Relaxed surfaces of MnFeGa2 (P4/mmm)

Miller indices refer to the conventional cell with roughly a = 2.7 Å, c = 7.4 Å. A slab's termination, or an adsorbate's site, needn't be the most stable one. Unless it was free, the lattice is the bulk crystal's, which may come from another functional.

A (102) slab (5 Fe, 10 Ga and 5 Mn atoms, net moment 5.1 μB), relaxed in r2SCAN:
20
Lattice="2.6908 0 0 0 9.18 0 0 0 23.0293" pbc="T T F"
Ga 1.345 3.573 6.93
Ga 1.345 8.357 6.93
Mn 0 5.983 7.013
Fe 0 1.322 7.34
Ga 1.345 2.16 9.339
Mn 0 4.458 9.311
Ga 1.345 6.787 9.259
Fe 0 9.015 9.386
Ga 1.345 0.542 11.542
Mn 0 2.87 11.515
Ga 1.345 5.198 11.488
Fe 0 7.46 11.515
Fe 0 5.906 13.643
Mn 0 1.282 13.718
Ga 1.345 3.58 13.691
Ga 1.345 8.134 13.771
Fe 0 4.419 15.689
Mn 0 8.937 16.016
Ga 1.345 2.168 16.099
Ga 1.345 6.564 16.099

A (110) slab (6 Fe, 12 Ga and 6 Mn atoms, net moment 5.5 μB), relaxed in r2SCAN:
24
Lattice="3.8054 0 0 0 7.4371 0 0 0 23.7935" pbc="T T F"
Mn 0 0 6.981
Ga 1.903 1.969 6.99
Ga 1.903 5.468 6.99
Fe 0 3.719 7.297
Mn 1.903 0 9.004
Ga 0 1.864 9.021
Ga 0 5.573 9.021
Fe 1.903 3.719 9.124
Mn 0 0 10.947
Ga 1.903 1.873 10.938
Ga 1.903 5.564 10.938
Fe 0 3.719 10.97
Mn 1.903 0 12.847
Fe 1.903 3.719 12.824
Ga 0 1.873 12.856
Ga 0 5.564 12.856
Fe 0 3.719 14.669
Mn 0 0 14.79
Ga 1.903 1.864 14.773
Ga 1.903 5.573 14.773
Fe 1.903 3.719 16.496
Mn 1.903 0 16.812
Ga 0 1.969 16.804
Ga 0 5.468 16.804

A (101) slab (10 Fe, 20 Ga and 10 Mn atoms, net moment 8.7 μB), relaxed in r2SCAN:
40
Lattice="2.6908 0 0 0 15.8179 0 0 0 26.9315" pbc="T T F"
Mn 0 15.528 7.12
Ga 1.345 13.327 7.633
Ga 1.345 5.405 7.727
Fe 0 3.378 8.587
Fe 0 11.372 8.657
Ga 1.345 1.248 8.844
Ga 1.345 9.243 8.816
Mn 0 7.013 9.405
Mn 0 14.845 9.71
Ga 1.345 4.783 10.302
Ga 1.345 12.682 10.382
Fe 0 2.522 10.953
Fe 0 10.482 11.029
Ga 1.345 8.297 11.426
Ga 1.345 0.374 11.544
Mn 0 6.11 12.129
Mn 0 13.988 12.26
Ga 1.345 3.857 12.802
Ga 1.345 11.757 12.917
Fe 0 1.666 13.466
Fe 0 9.575 13.466
Ga 1.345 7.392 14.015
Ga 1.345 15.292 14.129
Mn 0 5.162 14.671
Mn 0 13.039 14.803
Ga 1.345 2.957 15.387
Ga 1.345 10.852 15.506
Fe 0 8.667 15.903
Fe 0 0.81 15.978
Ga 1.345 6.467 16.549
Ga 1.345 14.367 16.629
Mn 0 4.305 17.222
Mn 0 12.137 17.527
Ga 1.345 2.084 18.087
Ga 1.345 9.906 18.115
Fe 0 7.778 18.275
Fe 0 15.772 18.344
Ga 1.345 13.744 19.205
Ga 1.345 5.823 19.298
Mn 0 3.621 19.812

A (103) slab (12 Fe, 24 Ga and 12 Mn atoms, net moment 12.7 μB), relaxed in r2SCAN:
48
Lattice="2.6908 0 0 0 21.9523 0 0 0 25.2194" pbc="T T F"
Mn 0 0.424 7.174
Ga 1.345 2.637 7.489
Ga 1.345 13.952 7.778
Ga 1.345 18.138 8.048
Fe 0 16.022 8.114
Ga 1.345 6.732 8.332
Fe 0 4.532 8.385
Mn 0 8.972 8.836
Mn 0 20.175 8.898
Ga 1.345 11.239 9.152
Ga 1.345 0.447 9.464
Fe 0 13.277 9.925
Fe 0 2.575 10.026
Ga 1.345 15.643 10.205
Ga 1.345 4.817 10.497
Mn 0 18.006 10.568
Mn 0 7.042 10.834
Ga 1.345 9.311 11.212
Ga 1.345 20.286 11.179
Fe 0 11.465 11.677
Fe 0 0.545 11.774
Ga 1.345 13.706 12.125
Ga 1.345 2.787 12.304
Mn 0 15.997 12.462
Mn 0 5.058 12.757
Ga 1.345 18.267 12.915
Ga 1.345 7.348 13.094
Fe 0 20.51 13.445
Fe 0 9.59 13.542
Ga 1.345 0.769 14.04
Ga 1.345 11.744 14.007
Mn 0 14.012 14.385
Mn 0 3.048 14.651
Ga 1.345 16.238 14.723
Ga 1.345 5.412 15.014
Fe 0 18.48 15.194
Fe 0 7.777 15.294
Ga 1.345 20.608 15.755
Ga 1.345 9.816 16.067
Mn 0 0.88 16.322
Mn 0 12.083 16.383
Fe 0 16.523 16.834
Ga 1.345 14.323 16.888
Fe 0 5.033 17.105
Ga 1.345 2.916 17.171
Ga 1.345 7.103 17.442
Ga 1.345 18.417 17.731
Mn 0 20.63 18.045
